Relaxed structures from a DFT study of an adlayer of CN on Si-terminated ZrSi2(021) (axes c < a < b)

They can include metastable forms and reference structures, such as a clean host or a free molecule. Learned potentials proposed many of the starting structures, and made any amorphous part.

A slab (C13N13Si36Zr18), relaxed in rev-vdW-DF2 with the first 30 atoms held:
80
Lattice="9.9472 0 0 -3.7619 9.2084 0 0 0 25" pbc="T T F"
Si 2.498 0.55 6
Si 4.559 3.619 6
Si 6.621 6.689 6
Si 7.399 1.712 6.352
Si -0.487 4.781 6.352
Si 1.575 7.851 6.352
Zr 9.669 0.187 7.045
Zr 1.783 3.256 7.045
Zr 3.845 6.326 7.045
Zr 4.782 1.242 7.301
Zr 6.844 4.311 7.301
Zr -1.041 7.381 7.301
Si -0.833 2.787 7.994
Si 1.229 5.856 7.994
Si 3.291 8.926 7.994
Si 2.007 0.879 8.345
Si 4.068 3.949 8.345
Si 6.13 7.018 8.345
Si 5.917 2.707 9.291
Si -1.969 5.777 9.291
Si 0.093 8.846 9.291
Si 8.756 0.8 9.642
Si 0.871 3.869 9.642
Si 2.932 6.939 9.642
Zr 3.141 2.345 10.335
Zr 5.202 5.414 10.335
Zr -2.683 8.484 10.335
Zr 6.14 0.33 10.591
Zr 8.202 3.4 10.591
Zr 0.316 6.469 10.591
Si 0.549 1.923 11.263
Si 2.581 4.926 11.281
Si 4.663 8.072 11.37
Si 5.438 2.991 11.646
Si 7.449 6.068 11.584
Si -0.404 9.173 11.733
Si -0.665 4.856 12.604
Si 7.248 1.843 12.67
Si 4.346 5.992 12.736
Si 2.208 2.983 12.768
Si 1.485 8.071 12.834
Si -3.564 9.148 12.846
Zr 6.519 4.44 13.613
Zr -1.39 7.321 13.582
Zr 4.542 1.437 13.726
Zr -0.338 2.542 13.889
Zr 1.671 5.464 13.895
N 3.648 6.451 14.291
Zr 4.031 8.736 14.3
C -3.378 8.287 14.542
C -0.752 5.147 14.613
C 4.51 5.377 14.793
C 1.487 8.663 14.813
N 6.927 6.938 14.861
N -0.025 6.322 15.015
N 6.042 0.565 15.169
N 3.296 2.011 15.39
C 1.917 1.953 15.543
Si 3.868 3.749 15.516
C 8.956 1.156 15.593
C 1.274 3.224 15.612
Si 0.714 0.546 15.705
N 2.12 4.278 15.665
Si 5.886 5.986 15.832
C 5.678 3.35 15.866
N 6.687 4.434 15.949
N 8.202 2.289 15.999
Si -1.48 4.05 16.017
Si 0.589 7.566 16.017
Si 6.501 1.792 16.269
C 4.5 7.878 16.427
C -0.93 8.324 16.828
N 5.176 7.107 17.045
N -1.996 8.792 17.009
N 1.561 7.082 17.352
C -0.922 4.737 17.629
N 6.407 1.21 17.897
C 2.216 6.564 18.195
N -0.71 5.242 18.657
C 6.254 0.873 19.024

A slab (C14N14Si36Zr18), relaxed in rev-vdW-DF2 with the first 30 atoms held:
82
Lattice="9.9472 0 0 -3.7619 9.2084 0 0 0 25" pbc="T T F"
Si 2.498 0.55 6
Si 4.559 3.619 6
Si 6.621 6.689 6
Si 7.399 1.712 6.352
Si -0.487 4.781 6.352
Si 1.575 7.851 6.352
Zr 9.669 0.187 7.045
Zr 1.783 3.256 7.045
Zr 3.845 6.326 7.045
Zr 4.782 1.242 7.301
Zr 6.844 4.311 7.301
Zr -1.041 7.381 7.301
Si -0.833 2.787 7.994
Si 1.229 5.856 7.994
Si 3.291 8.926 7.994
Si 2.007 0.879 8.345
Si 4.068 3.949 8.345
Si 6.13 7.018 8.345
Si 5.917 2.707 9.291
Si -1.969 5.777 9.291
Si 0.093 8.846 9.291
Si 8.756 0.8 9.642
Si 0.871 3.869 9.642
Si 2.932 6.939 9.642
Zr 3.141 2.345 10.335
Zr 5.202 5.414 10.335
Zr -2.683 8.484 10.335
Zr 6.14 0.33 10.591
Zr 8.202 3.4 10.591
Zr 0.316 6.469 10.591
Si 0.527 1.932 11.29
Si 2.59 4.959 11.253
Si 4.625 8.006 11.335
Si -2.465 6.076 11.621
Si 5.467 2.975 11.657
Si -0.368 9.17 11.676
Si 7.315 1.829 12.643
Si 1.488 7.978 12.604
Si 0.023 0.009 12.836
Si -0.776 4.951 12.822
Si 4.318 5.809 12.803
Si 2.185 2.841 12.867
Zr -1.366 7.505 13.608
Zr 4.611 1.365 13.711
Zr 6.546 4.387 13.68
Zr 1.619 5.589 13.781
Zr -0.288 2.625 13.92
Zr 3.717 8.558 14.055
N 3.661 6.37 14.355
C -3.362 8.486 14.515
C 2.44 1.731 14.612
C -0.562 5.63 14.779
N 6.934 7.164 14.868
C 4.544 5.372 14.95
N 6.283 0.832 15.142
N 0.159 6.768 15.069
C 1.712 8.938 15.086
N 3.518 2.325 15.258
C 1.105 3.823 15.413
Si 1.033 0.775 15.494
N 1.996 4.5 15.844
Si 5.954 6.155 15.84
C 5.993 3.498 15.85
Si 4.135 3.81 15.943
N -0.293 1.65 16.002
N 6.868 4.673 15.969
C 8.636 2.522 16.115
Si -1.304 4.425 16.072
Si 0.826 7.853 16.224
Si 6.863 1.991 16.294
C 4.493 8.111 16.326
N 2.008 0.04 16.885
N 5.17 7.345 16.938
C -0.718 8.695 16.946
C 1.772 7.148 17.614
N 3.856 3.89 17.669
C -0.919 5.332 17.653
N 6.497 1.294 17.844
N 2.46 6.757 18.466
N -0.867 6.072 18.552
C 3.775 3.794 18.848
C 6.001 0.935 18.86

A slab (C14N14Si36Zr18), relaxed in rev-vdW-DF2 with the first 30 atoms held:
82
Lattice="9.9472 0 0 -3.7619 9.2084 0 0 0 25" pbc="T T F"
Si 2.498 0.55 6
Si 4.559 3.619 6
Si 6.621 6.689 6
Si 7.399 1.712 6.352
Si -0.487 4.781 6.352
Si 1.575 7.851 6.352
Zr 9.669 0.187 7.045
Zr 1.783 3.256 7.045
Zr 3.845 6.326 7.045
Zr 4.782 1.242 7.301
Zr 6.844 4.311 7.301
Zr -1.041 7.381 7.301
Si -0.833 2.787 7.994
Si 1.229 5.856 7.994
Si 3.291 8.926 7.994
Si 2.007 0.879 8.345
Si 4.068 3.949 8.345
Si 6.13 7.018 8.345
Si 5.917 2.707 9.291
Si -1.969 5.777 9.291
Si 0.093 8.846 9.291
Si 8.756 0.8 9.642
Si 0.871 3.869 9.642
Si 2.932 6.939 9.642
Zr 3.141 2.345 10.335
Zr 5.202 5.414 10.335
Zr -2.683 8.484 10.335
Zr 6.14 0.33 10.591
Zr 8.202 3.4 10.591
Zr 0.316 6.469 10.591
Si 0.536 1.919 11.268
Si 2.59 4.959 11.282
Si 4.625 8.009 11.342
Si -2.451 6.072 11.621
Si 5.451 3.006 11.663
Si -0.361 9.166 11.682
Si 7.271 1.826 12.625
Si 1.521 7.929 12.589
Si 0.031 0.008 12.842
Si -0.719 4.943 12.799
Si 4.322 5.894 12.784
Si 2.137 2.851 12.898
Zr -1.336 7.488 13.601
Zr 4.635 1.364 13.697
Zr 6.558 4.46 13.698
Zr -0.43 2.555 13.804
Zr 1.667 5.562 13.846
Zr 3.712 8.54 14.053
N 3.705 6.333 14.395
C -3.295 8.508 14.527
C 2.514 1.802 14.597
C -0.541 5.561 14.763
N 6.972 7.182 14.883
C 4.611 5.372 15.01
N 0.172 6.744 15.031
N 6.294 0.844 15.147
C 1.732 8.946 15.087
N 3.579 2.384 15.25
Si 1.111 0.842 15.438
N -0.041 1.937 15.888
C 6.11 3.509 15.891
N 2.007 4.554 15.92
Si 6.016 6.166 15.886
C 8.71 2.594 16.032
Si 4.266 3.802 15.969
N 6.95 4.686 15.974
Si -1.159 4.466 16.218
Si 0.818 7.846 16.19
Si 6.992 1.98 16.275
C 0.94 4.282 16.349
C 4.532 8.15 16.332
N 2.056 0.116 16.861
N 5.207 7.388 16.948
C -0.698 8.725 16.901
C 1.726 7.151 17.614
N 3.938 3.863 17.687
C -1.163 5.591 17.716
N 6.667 1.288 17.837
N -1.248 6.431 18.52
N 2.382 6.755 18.489
C 6.328 0.941 18.92
C 3.88 3.795 18.869

A slab (C14N14Si36Zr18), relaxed in rev-vdW-DF2 with the first 30 atoms held:
82
Lattice="9.9472 0 0 -3.7619 9.2084 0 0 0 25" pbc="T T F"
Si 2.498 0.55 6
Si 4.559 3.619 6
Si 6.621 6.689 6
Si 7.399 1.712 6.352
Si -0.487 4.781 6.352
Si 1.575 7.851 6.352
Zr 9.669 0.187 7.045
Zr 1.783 3.256 7.045
Zr 3.845 6.326 7.045
Zr 4.782 1.242 7.301
Zr 6.844 4.311 7.301
Zr -1.041 7.381 7.301
Si -0.833 2.787 7.994
Si 1.229 5.856 7.994
Si 3.291 8.926 7.994
Si 2.007 0.879 8.345
Si 4.068 3.949 8.345
Si 6.13 7.018 8.345
Si 5.917 2.707 9.291
Si -1.969 5.777 9.291
Si 0.093 8.846 9.291
Si 8.756 0.8 9.642
Si 0.871 3.869 9.642
Si 2.932 6.939 9.642
Zr 3.141 2.345 10.335
Zr 5.202 5.414 10.335
Zr -2.683 8.484 10.335
Zr 6.14 0.33 10.591
Zr 8.202 3.4 10.591
Zr 0.316 6.469 10.591
Si 0.51 1.888 11.237
Si 2.581 4.97 11.28
Si 4.627 8.035 11.341
Si -2.441 6.075 11.624
Si 5.46 3.003 11.652
Si -0.349 9.139 11.653
Si 7.272 1.844 12.624
Si 1.528 7.9 12.57
Si -0.714 4.972 12.829
Si 4.322 6.002 12.751
Si 0.055 0.005 12.852
Si 2.257 2.963 12.944
Zr 4.608 1.317 13.624
Zr -1.307 7.498 13.588
Zr 6.545 4.476 13.695
Zr -0.428 2.569 13.767
Zr 1.72 5.53 13.925
Zr 3.683 8.598 14.058
N 3.741 6.375 14.388
N 2.525 1.691 14.53
C 3.314 2.913 14.547
C -3.165 8.594 14.546
C -0.508 5.603 14.774
C 4.675 5.476 15.034
N 0.215 6.776 15.023
N -2.879 7.279 14.954
N 6.236 0.923 15.143
C 1.722 8.988 15.125
Si 1.204 0.933 15.459
N 0.051 2.042 15.829
Si 4.311 3.838 15.807
C 6.156 3.56 15.875
Si 6.074 6.25 15.899
C 8.763 2.652 15.977
N 6.982 4.747 15.961
N 1.958 4.846 16.137
Si 7.048 2.029 16.241
Si -1.133 4.52 16.226
Si 0.845 7.86 16.217
C 4.557 8.242 16.312
C 0.909 4.42 16.458
N 2.136 0.228 16.861
N 5.236 7.494 16.937
C -0.675 8.749 16.902
N 3.776 3.307 17.398
C -1.195 5.663 17.719
C 1.741 7.228 17.681
N 6.799 1.327 17.813
C 3.519 2.795 18.435
N -1.289 6.533 18.49
N 2.401 6.885 18.576
C 6.634 1.02 18.947

A slab (C14N14Si36Zr18), relaxed in rev-vdW-DF2 with the first 30 atoms held:
82
Lattice="9.9472 0 0 -3.7619 9.2084 0 0 0 25" pbc="T T F"
Si 2.498 0.55 6
Si 4.559 3.619 6
Si 6.621 6.689 6
Si 7.399 1.712 6.352
Si -0.487 4.781 6.352
Si 1.575 7.851 6.352
Zr 9.669 0.187 7.045
Zr 1.783 3.256 7.045
Zr 3.845 6.326 7.045
Zr 4.782 1.242 7.301
Zr 6.844 4.311 7.301
Zr -1.041 7.381 7.301
Si -0.833 2.787 7.994
Si 1.229 5.856 7.994
Si 3.291 8.926 7.994
Si 2.007 0.879 8.345
Si 4.068 3.949 8.345
Si 6.13 7.018 8.345
Si 5.917 2.707 9.291
Si -1.969 5.777 9.291
Si 0.093 8.846 9.291
Si 8.756 0.8 9.642
Si 0.871 3.869 9.642
Si 2.932 6.939 9.642
Zr 3.141 2.345 10.335
Zr 5.202 5.414 10.335
Zr -2.683 8.484 10.335
Zr 6.14 0.33 10.591
Zr 8.202 3.4 10.591
Zr 0.316 6.469 10.591
Si 0.537 1.933 11.244
Si 2.587 4.955 11.258
Si 4.638 8.042 11.349
Si 5.421 2.991 11.638
Si 7.443 6.086 11.602
Si -0.358 9.162 11.677
Si 7.24 1.819 12.597
Si -0.778 4.945 12.732
Si 4.3 5.86 12.821
Si 1.503 8.1 12.837
Si -3.656 9.177 12.759
Si 2.126 2.875 12.861
Zr 6.525 4.372 13.615
Zr -1.416 7.457 13.589
Zr 4.473 1.466 13.707
Zr -0.388 2.574 13.796
Zr 1.605 5.528 13.788
N 3.587 6.535 14.319
Zr 4.06 8.783 14.278
C 6.501 8.384 14.474
C 2.31 1.726 14.6
C -0.665 5.5 14.725
N 6.892 7.062 14.838
C 1.591 8.825 14.815
C 4.413 5.424 14.851
N 6.152 0.741 15.038
N 0.053 6.63 15.053
N 3.381 2.268 15.326
Si 0.89 0.708 15.387
C 1.011 3.695 15.357
N 9.207 1.329 15.615
C 5.778 3.46 15.723
N 1.895 4.385 15.813
Si 5.879 6.078 15.791
C 8.39 2.414 15.946
Si 3.93 3.849 15.879
N 6.73 4.574 15.91
Si -1.434 4.274 16.011
Si 0.692 7.828 16.081
Si 6.609 1.944 16.199
C 4.526 8.004 16.471
N 1.881 0.048 16.825
C -0.831 8.717 16.811
N 5.197 7.191 17.022
C 1.676 7.288 17.519
N 3.829 4.116 17.611
C -1.004 5.19 17.575
N 6.279 1.331 17.788
N -0.892 5.978 18.426
N 2.355 6.985 18.414
C 3.926 4.164 18.792
C 5.922 1.102 18.898

A slab (C15N15Si36Zr18), relaxed in rev-vdW-DF2 with the first 30 atoms held:
84
Lattice="9.9472 0 0 -3.7619 9.2084 0 0 0 25" pbc="T T F"
Si 2.498 0.55 6
Si 4.559 3.619 6
Si 6.621 6.689 6
Si 7.399 1.712 6.352
Si -0.487 4.781 6.352
Si 1.575 7.851 6.352
Zr 9.669 0.187 7.045
Zr 1.783 3.256 7.045
Zr 3.845 6.326 7.045
Zr 4.782 1.242 7.301
Zr 6.844 4.311 7.301
Zr -1.041 7.381 7.301
Si -0.833 2.787 7.994
Si 1.229 5.856 7.994
Si 3.291 8.926 7.994
Si 2.007 0.879 8.345
Si 4.068 3.949 8.345
Si 6.13 7.018 8.345
Si 5.917 2.707 9.291
Si -1.969 5.777 9.291
Si 0.093 8.846 9.291
Si 8.756 0.8 9.642
Si 0.871 3.869 9.642
Si 2.932 6.939 9.642
Zr 3.141 2.345 10.335
Zr 5.202 5.414 10.335
Zr -2.683 8.484 10.335
Zr 6.14 0.33 10.591
Zr 8.202 3.4 10.591
Zr 0.316 6.469 10.591
Si 0.508 1.909 11.203
Si 4.621 8.008 11.245
Si 2.55 4.947 11.274
Si 5.436 3.011 11.648
Si -0.411 9.149 11.65
Si -2.401 6.098 11.66
Si -0.64 4.876 12.6
Si 1.339 7.995 12.639
Si 7.22 1.867 12.732
Si 4.272 5.802 12.824
Si 6.327 8.85 12.77
Si 2.254 2.542 12.86
Zr 6.701 4.442 13.697
Zr 4.552 1.369 13.756
Zr -0.17 2.416 13.932
Zr -1.342 7.506 13.916
Zr 3.742 8.489 13.862
N 1.744 3.724 14.11
Zr 1.355 5.788 14.174
N 9.332 0.359 14.346
N 3.525 6.358 14.344
C 6.1 8.231 14.523
C 6.718 2.317 14.665
N 2.973 0.196 14.848
C 2.79 3.044 14.901
N 5.487 2.909 14.981
C 4.661 5.606 14.964
N 7.485 6.021 15.14
C 0.334 8.662 15.172
C -1.227 5.434 15.285
Si 1.923 1.485 15.518
Si 5.976 6.778 15.637
Si 4.249 3.929 15.67
Si 7.942 2.098 16.117
C -0.072 2.674 16.115
C 3.268 8.931 16.12
C 1.207 6.035 16.485
Si 1.448 8.593 16.651
N 7.571 0.598 16.849
Si -0.367 5.038 16.937
N 0.199 3.415 17.096
N 7.309 3.332 17.198
C 1.86 0.91 17.274
C 6.53 4.219 17.273
N 1.399 6.985 17.275
C 3.762 3.984 17.444
C 5.7 7.206 17.395
N 4.893 0.53 17.887
N 1.748 0.336 18.282
N -1.035 5.705 18.364
N 3.208 4.145 18.457
N 5.348 7.467 18.474
C 5.014 1.294 18.79
C -1.332 6.231 19.39
